Relaxed crystal structures

CaFeF5 (C2/c), relaxed in r2SCAN+U+rVV10:
{"group": "C2/c", "cell": {"a": 9.003, "b": 6.459, "c": 7.619, "beta": 115.17}, "sites": [["Ca", "4e", 0, 0.5455, 0.25], ["Fe", "4a", 0, 0, 0], ["F", "4e", 0, 0.9211, 0.25], ["F", "8f", 0.015, 0.703, 0.9712], ["F", "8f", 0.2304, 0.0253, 0.1201]]}

TlFeF4 (P-62m), relaxed in r2SCAN+U+rVV10:
{"group": "P-62m", "cell": {"a": 9.171, "c": 3.888}, "sites": [["Tl", "3g", 0.5698, 0, 0.5], ["Fe", "3f", 0.2395, 0, 0], ["F", "3f", 0.8246, 0, 0], ["F", "3g", 0.2291, 0, 0.5], ["F", "6j", 0.4654, 0.1699, 0]]}

TlFeF4 (P4/mbm), relaxed in r2SCAN+U+rVV10:
{"group": "P4/mbm", "cell": {"a": 5.299, "c": 6.402}, "sites": [["Tl", "2c", 0, 0.5, 0.5], ["Fe", "2a", 0, 0, 0], ["F", "4g", 0.3189, 0.8189, 0], ["F", "4e", 0, 0, 0.2959]]}

FeSn2F7 (Cmcm), relaxed in r2SCAN+U+rVV10:
{"group": "Cmcm", "cell": {"a": 9.8, "b": 9.374, "c": 7.358}, "sites": [["Fe", "4a", 0, 0, 0], ["Sn", "8g", 0.1754, 0.322, 0.25], ["F", "4c", 0, 0.9262, 0.25], ["F", "8f", 0, 0.3646, 0.0821], ["F", "16h", 0.1439, 0.1312, 0.0711]]}

FeF4 (P42/mnm), relaxed in r2SCAN+U+rVV10:
{"group": "P4_2/mnm", "cell": {"a": 7.856, "c": 3.871}, "sites": [["Fe", "4f", 0.1347, 0.1347, 0], ["F", "4g", 0.1067, 0.8933, 0], ["F", "4g", 0.1221, 0.1221, 0.5], ["F", "8i", 0.352, 0.1234, 0]]}

FeTiF8 (Pmn21), relaxed in r2SCAN+U+rVV10:
{"group": "Pmn2_1", "cell": {"a": 3.872, "b": 7.897, "c": 7.977}, "sites": [["Fe", "2a", 0, 0.8848, 0.134], ["Ti", "2a", 0, 0.6089, 0.8534], ["F", "2a", 0, 0.6463, 0.107], ["F", "2a", 0, 0.8599, 0.8984], ["F", "2a", 0.5, 0.8696, 0.1191], ["F", "2a", 0.5, 0.6229, 0.8677], ["F", "2a", 0, 0.8736, 0.3478], ["F", "2a", 0, 0.1019, 0.1261], ["F", "2a", 0, 0.6313, 0.6368], ["F", "2a", 0, 0.3915, 0.883]]}

FeTiF8 (Cmmm), relaxed in r2SCAN+U+rVV10:
{"group": "Cmmm", "cell": {"a": 11.184, "b": 11.326, "c": 3.87}, "sites": [["Fe", "4g", 0.1346, 0, 0], ["Ti", "4j", 0, 0.3575, 0.5], ["F", "4i", 0, 0.105, 0], ["F", "4h", 0.1207, 0, 0.5], ["F", "8p", 0.2369, 0.1119, 0], ["F", "4h", 0.3945, 0, 0.5], ["F", "4i", 0, 0.3715, 0], ["F", "8q", 0.3787, 0.2391, 0.5]]}

FeF4 (I4/m), relaxed in r2SCAN+U+rVV10:
{"group": "I4/m", "cell": {"a": 11.115, "c": 3.866}, "sites": [["Fe", "8h", 0.0574, 0.2332, 0], ["F", "8h", 0.053, 0.2155, 0.5], ["F", "8h", 0.1393, 0.0843, 0], ["F", "8h", 0.1915, 0.3092, 0], ["F", "8h", 0.9767, 0.3641, 0]]}

FeGeF8 (Pmn21), relaxed in r2SCAN+U+rVV10:
{"group": "Pmn2_1", "cell": {"a": 3.802, "b": 7.883, "c": 7.9}, "sites": [["Fe", "2a", 0, 0.882, 0.136], ["Ge", "2a", 0, 0.6102, 0.8639], ["F", "2a", 0, 0.6384, 0.1002], ["F", "2a", 0, 0.8482, 0.8942], ["F", "2a", 0.5, 0.8653, 0.1191], ["F", "2a", 0.5, 0.6239, 0.877], ["F", "2a", 0, 0.8735, 0.3516], ["F", "2a", 0, 0.098, 0.1222], ["F", "2a", 0, 0.6381, 0.6505], ["F", "2a", 0, 0.3956, 0.8827]]}

FeTiF8 (P-1), relaxed in r2SCAN+U+rVV10:
{"group": "P-1", "cell": {"a": 5.404, "b": 4.903, "c": 5.462, "alpha": 89.39, "beta": 122.26, "gamma": 89.9}, "sites": [["Fe", "1a", 0, 0, 0], ["Ti", "1e", 0.5, 0.5, 0], ["F", "2i", 0.2761, 0.2935, 0.1192], ["F", "2i", 0.7783, 0.2004, 0.1204], ["F", "2i", 0.2039, 0.8536, 0.3362], ["F", "2i", 0.7094, 0.6433, 0.3516]]}

FeTiF8 (C2/m), relaxed in r2SCAN+U+rVV10:
{"group": "I2/m", "cell": {"a": 11.292, "b": 3.872, "c": 11.21, "beta": 90.61}, "sites": [["Fe", "4i", 0.2282, 0, 0.0564], ["Ti", "4i", 0.0565, 0, 0.7558], ["F", "4i", 0.2111, 0.5, 0.0535], ["F", "4i", 0.0521, 0.5, 0.7731], ["F", "4i", 0.0857, 0, 0.1413], ["F", "4i", 0.1348, 0, 0.9181], ["F", "4i", 0.3069, 0, 0.1881], ["F", "4i", 0.1959, 0, 0.6906], ["F", "4i", 0.3556, 0, 0.9743], ["F", "4i", 0.9707, 0, 0.6268]]}
